Relaxed surfaces of Sr3SiO5 (I4/mcm)

Miller indices refer to the conventional cell with roughly a = 6.9 Å, c = 10.9 Å. A slab's termination, or an adsorbate's site, needn't be the most stable one. Unless it was free, the lattice is the bulk crystal's, which may come from another functional.

A (101) slab (40 O, 8 Si and 24 Sr atoms), relaxed in r2SCAN with the first 30 atoms held:
72
Lattice="7.2682 0 0 -0.7793 12.1056 0 0 0 26.9951" pbc="T T F"
Sr 4.467 3.982 11.652
Sr 0.443 10.034 11.652
O 1.994 3.864 11.81
O 5.239 9.917 11.81
Sr 6.036 0.661 12.048
Si 0.39 3.687 12.048
Sr 2.012 6.713 12.048
Si 3.634 9.74 12.048
O 6.917 5.121 12.286
O 2.893 11.174 12.286
Sr 2.401 1.193 12.444
Sr 5.646 7.245 12.444
O 0.267 2.716 13.354
O 3.511 8.769 13.354
O 4.024 5.635 13.498
O 0 11.688 13.498
O 4.536 2.502 13.642
O 0.512 8.554 13.642
Sr 2.401 4.025 14.551
Sr 5.646 10.078 14.551
O 5.154 0.096 14.709
O 1.13 6.149 14.709
Si 4.413 1.53 14.947
Sr 6.036 4.557 14.947
Si 0.39 7.583 14.947
Sr 2.012 10.609 14.947
O 2.809 1.353 15.185
O 6.053 7.406 15.185
Sr 0.336 1.236 15.343
Sr 3.581 7.289 15.343
O 3.386 10.045 8.018
O 0.691 1.258 8.249
O 4.256 7.02 8.231
Sr 1.924 8.445 8.515
Sr 5.663 2.226 8.77
O 4.379 4.348 8.879
O 0.221 10.6 8.89
O 2.026 5.668 9.134
Si 3.682 5.831 9.147
Sr 5.26 9.234 9.057
Si -0.371 12.088 9.232
Sr 2.076 2.962 9.386
Sr 6.75 5.766 9.544
Sr 2.727 11.587 9.519
O 5.283 12.029 9.543
O 3.939 1.804 10.419
O -0.054 7.764 10.469
O 1.153 0.359 10.654
O 6.951 3.122 10.671
O 4.193 6.193 10.681
O 2.841 9.074 10.787
O 1.183 8.249 16.208
O 5.12 2.096 16.324
O 3.65 4.858 16.341
O -0.169 11.13 16.315
O 4.078 9.559 16.526
O 0.864 3.414 16.576
O 6.009 5.294 17.452
Sr 1.297 5.736 17.476
Sr 4.542 11.557 17.451
Sr 2.727 2.256 17.609
Si 4.394 5.235 17.763
Si 0.342 11.492 17.848
Sr 6.032 8.089 17.939
O 1.998 11.655 17.861
O 0.424 0.869 18.116
O 3.803 6.723 18.105
Sr 6.409 2.991 18.225
Sr 2.1 8.878 18.48
O 4.112 3.959 18.746
O -0.233 10.303 18.764
O 0.638 7.278 18.977

A (101) slab (20 O, 4 Si and 12 Sr atoms), relaxed in r2SCAN with the first 15 atoms held:
36
Lattice="6.8675 0 0 -3.4338 6.4059 0 0 0 26.8511" pbc="T T F"
Sr 1.248 2.056 11.652
O -0.914 6.338 11.81
Si 0 5.007 12.048
Sr 3.434 5.007 12.048
O -0.914 3.677 12.286
Sr 4.682 1.553 12.444
O 0.914 5.358 13.354
O 0 0.884 13.498
O 2.52 2.816 13.642
Sr 2.186 0.215 14.551
O 4.348 4.497 14.709
Sr 0 3.167 14.947
Si 3.434 3.167 14.947
O 4.348 1.836 15.185
Sr 2.186 6.118 15.343
O -0.129 4.599 8.047
O 5.392 0.671 8.382
Sr 1.968 3.963 8.666
Sr 3.088 0.234 9.126
O 0.961 1.661 9.074
Sr -1.457 3.19 9.241
Si -0.163 0.472 9.299
O 3.97 5.399 9.297
O 3.447 2.684 10.62
O 6.207 0.744 10.849
O 1.009 4.652 10.845
O 2.621 3.524 16.372
O 0.776 0.896 16.454
O -0.016 5.541 16.733
Sr -2.174 4.879 17.348
Sr 3.594 1.371 17.657
O -0.855 2.702 17.693
Si 0.101 1.354 17.892
O 6.027 0.037 18.246
Sr 1.23 4.231 18.335
O 1.378 1.768 18.817

A (112) slab (30 O, 6 Si and 18 Sr atoms), relaxed in r2SCAN:
54
Lattice="7.2682 0 0 0 9.7121 0 0 0 26.2394" pbc="T T F"
O 3.896 7.256 8.022
Sr 1.873 8.983 7.995
Sr 4.806 4.911 8.143
O 2.763 1.199 8.762
Sr 0.457 2.579 9.03
O 5.175 2.572 9.027
O 2.78 3.771 9.055
O 6.9 4.973 9.262
Si 3.598 2.407 9.44
O 0.184 9.684 9.46
Si 3.627 7.294 9.621
O 2.014 7.393 9.882
Sr 6.804 7.311 10.012
O 4.259 5.967 10.333
O 4.347 8.525 10.391
O 3.636 2.235 11.075
Sr 5.665 0.637 11.185
Sr 2.023 4.956 11.188
Sr 5.619 4.185 11.367
Sr 2.109 9.701 11.431
O 0.58 2.647 11.489
O 7.031 5.997 12.283
O 6.885 8.557 12.541
Sr 4.476 7.309 12.701
O 2.006 7.341 12.92
O 4.024 0 13.12
Si 0.384 2.467 13.112
O 4.024 4.856 13.12
Si 0.395 7.245 13.128
O 6.041 2.371 13.32
Sr 3.572 2.403 13.539
O 1.162 1.156 13.699
O 1.017 3.716 13.956
Sr 5.939 0.011 14.809
O 0.2 7.065 14.75
Sr 2.428 5.527 14.873
Sr 6.024 4.756 15.052
Sr 2.382 9.075 15.055
O 4.411 7.477 15.164
O 3.701 1.187 15.848
O 3.788 3.745 15.907
Sr 1.243 2.401 16.227
O 6.033 2.319 16.358
Si 4.421 2.419 16.619
O 0.595 0.028 16.779
Si 4.449 7.305 16.8
O 1.147 4.739 16.977
O 5.267 5.941 17.185
Sr 0.322 7.133 17.209
O 2.873 7.14 17.212
O 5.284 8.514 17.478
Sr 3.242 4.801 18.097
Sr 6.174 0.729 18.244
O 4.151 2.456 18.217

A (100) slab (30 O, 6 Si and 18 Sr atoms), relaxed in r2SCAN with the first 18 atoms held:
54
Lattice="6.8675 0 0 0 10.8158 0 0 0 26.6389" pbc="T T F"
Sr 2.186 0 12.071
Sr 4.682 5.408 12.071
O 4.348 1.708 12.405
O 2.52 3.7 12.405
O 2.52 7.116 12.405
O 4.348 9.108 12.405
O 0 0 13.319
Sr 0 2.704 13.319
Si 3.434 2.704 13.319
O 0 5.408 13.319
Sr 0 8.112 13.319
Si 3.434 8.112 13.319
O 2.52 1.708 14.234
O 4.348 3.7 14.234
O 4.348 7.116 14.234
O 2.52 9.108 14.234
Sr 4.682 0 14.568
Sr 2.186 5.408 14.568
Sr 4.803 0 8.065
Sr 2.064 5.408 8.065
O 5.747 1.887 9.004
O 1.121 3.521 9.004
O 1.121 7.295 9.004
O 5.747 8.929 9.004
O 3.526 0 9.852
Si 0 2.704 9.89
O 3.341 5.408 9.852
Si 0 8.112 9.89
Sr 3.434 2.704 10.155
Sr 3.434 8.112 10.155
O 0.816 1.681 10.875
O 6.051 3.727 10.875
O 6.051 7.089 10.875
O 0.816 9.135 10.875
Sr 5.781 0 11.164
Sr 1.087 5.408 11.164
Sr 1.087 0 15.475
Sr 5.781 5.408 15.475
O 6.051 1.681 15.764
O 0.816 3.727 15.764
O 0.816 7.089 15.764
O 6.051 9.135 15.764
Sr 3.434 2.704 16.484
Sr 3.434 8.112 16.484
Si 0 2.704 16.749
Si 0 8.112 16.749
O 3.341 0 16.787
O 3.526 5.408 16.787
O 1.121 1.887 17.635
O 5.747 3.521 17.635
O 5.747 7.295 17.635
O 1.121 8.929 17.635
Sr 2.064 0 18.574
Sr 4.803 5.408 18.574

A (111) slab (50 O, 10 Si and 30 Sr atoms), relaxed in r2SCAN with the first 40 atoms held:
90
Lattice="9.7121 0 0 -4.8561 11.8559 0 0 0 28.018" pbc="T T F"
O 0 4.933 11.794
O 4.856 4.933 11.794
Sr 0.663 10.861 11.794
Sr 4.193 10.861 11.794
O 2.428 2.91 12.13
O 2.428 8.774 12.274
Sr 7.284 4.662 12.399
O 1.135 0.564 12.494
O 3.721 0.564 12.494
Si 2.428 1.472 12.901
Si 7.284 1.472 12.901
Sr 0 7.4 12.901
Sr 4.856 7.4 12.901
O 5.991 2.381 13.309
O 8.577 2.381 13.309
Sr -2.428 10.138 13.404
O 2.428 6.027 13.529
O 7.284 0.034 13.673
Sr 0.663 3.939 14.009
Sr 4.193 3.939 14.009
O 0 9.867 14.009
O 4.856 9.867 14.009
O -2.428 7.844 14.345
O 2.428 1.851 14.489
Sr 2.428 9.595 14.614
O -1.135 5.497 14.709
O 5.991 5.497 14.709
Sr 0 0.478 15.117
Sr 4.856 0.478 15.117
Si -2.428 6.406 15.117
Si 2.428 6.406 15.117
O 1.135 7.314 15.524
O 3.721 7.314 15.524
Sr 7.284 3.216 15.619
O -2.428 10.96 15.744
O 2.428 4.968 15.888
O 0 2.944 16.224
O 4.856 2.944 16.224
Sr -0.663 8.872 16.224
Sr 5.519 8.872 16.224
O 7.038 5.061 7.959
O 6.654 2.288 8.322
Si 7.47 3.651 8.625
O -0.607 3.552 8.703
Sr 7.626 0.203 8.846
Sr 0.026 9.43 8.921
O -2.121 8.222 9.125
Sr -0.707 5.878 9.58
Sr 5.638 6.089 9.613
O -0.163 11.685 9.567
O 0.063 0.304 9.75
O 2.337 9.763 9.863
O 7.074 3.948 10.236
Sr -2.588 11.532 10.165
O 1.114 7.439 10.275
O 3.723 7.367 10.447
Sr 5.233 2.282 10.538
Si 2.445 8.335 10.674
Si -2.348 8.441 10.717
Sr -0.143 2.466 10.826
O -3.601 9.366 11.184
O 7.272 1.061 11.311
Sr 2.465 5.262 11.266
O -1.037 9.248 11.27
O -2.449 6.945 11.375
O 7.305 0.932 16.643
O -2.416 6.817 16.707
O 1.037 10.486 16.748
Sr 2.392 2.616 16.752
O 3.601 10.368 16.834
Sr 4.999 5.412 17.192
Si 2.348 11.293 17.301
Si -2.445 11.399 17.344
Sr -0.377 5.595 17.48
O 1.133 0.511 17.571
O 3.742 0.438 17.743
O 7.494 3.93 17.782
Sr 2.588 8.202 17.853
O -2.337 9.971 18.155
O 4.793 7.574 18.268
Sr 8.93 1.789 18.405
Sr 5.563 2 18.438
O 0.163 8.048 18.451
O 2.121 11.512 18.893
Sr -0.026 10.304 19.097
Sr -2.77 7.675 19.172
O 5.463 4.326 19.315
Si 7.098 4.227 19.393
O -1.798 5.59 19.696
O 7.531 2.816 20.059

A (301) slab (50 O, 10 Si and 30 Sr atoms), relaxed in r2SCAN with the first 35 atoms held:
90
Lattice="6.8675 0 0 -3.4338 16.5831 0 0 0 27.6789" pbc="T T F"
O 2.52 1.482 11.728
Sr 1.248 16.325 11.701
O 4.348 3.43 12.14
Sr 0 7.936 12.16
Si 3.434 7.936 12.16
O -2.52 12.442 12.179
O 2.52 14.39 12.591
Sr -2.186 16.13 12.618
O 0 10.581 12.72
Sr 2.186 5.032 12.821
O 4.348 6.773 12.848
O 5.953 1.149 13.299
O 2.52 8.721 13.26
Sr 0 13.227 13.28
Si 3.434 13.227 13.28
O 0.914 3.098 13.711
Sr 5.619 4.838 13.738
O 0 15.872 13.839
Sr 4.682 10.323 13.941
O 2.52 12.063 13.968
Si 0 1.934 14.399
Sr 3.434 1.934 14.399
O 0.914 6.44 14.419
O -2.52 14.012 14.38
O -0.914 8.388 14.831
Sr 1.248 10.129 14.858
O 3.434 4.58 14.959
O 0.914 0.771 15.087
Sr 2.186 15.614 15.06
O 5.953 2.719 15.5
Si 0 7.225 15.519
Sr 3.434 7.225 15.519
O -0.914 11.731 15.538
O 0.914 13.679 15.951
Sr -1.248 15.419 15.978
O 1.487 8.718 7.886
Sr 3.864 8.308 8.132
Sr 1.297 11.261 8.093
O -0.944 9.755 8.164
O 3.511 6.12 8.433
Si 0.144 8.712 8.81
O -1.345 14.304 8.839
O -0.542 7.282 9.189
Sr 2.358 0.19 9.3
Sr 1.45 5.78 9.332
O 3.168 11.599 9.355
O 1.099 15.094 9.487
Si -0.115 14.082 9.878
Sr 3.337 14.078 9.894
O 4.421 1.898 10.003
O 0.418 12.552 10.059
O 0.58 9.447 10.212
Sr 4.75 5.59 10.27
Sr -1.483 10.993 10.344
O 2.359 3.735 10.428
O 0.318 0.061 10.492
Si 3.424 2.654 11.022
Sr -0.027 2.518 11.139
O 2.442 7.09 11.193
O -0.658 14.672 11.329
Sr 2.05 10.855 11.385
O 4.373 9.07 11.497
O -0.039 5.198 11.601
Sr 1.344 4.339 16.09
O -0.883 6.101 16.302
O 3.486 10.066 16.322
Sr 3.482 12.729 16.43
O 4.221 0.33 16.629
O 0.869 8.086 16.648
Si -0.022 12.521 16.66
O 2.671 2.525 17.061
Sr 4.753 4.105 17.071
Sr -1.255 9.632 17.137
O 3.113 15.176 17.306
O 0.878 11.35 17.406
O 2.798 5.764 17.548
Sr 0.05 1.209 17.658
Si 3.458 1.257 17.743
O -0.998 13.333 17.664
Sr 2.207 9.389 18.196
O 4.287 7.918 18.282
Sr 1.007 14.992 18.272
O 2.375 0.269 18.435
O 0.389 3.965 18.421
O 4.561 1.944 18.719
Sr -0.146 6.23 18.8
Si 3.372 6.641 18.827
Sr 2.524 3.705 19.355
O 4.316 5.549 19.58
O 2.046 7.247 19.57
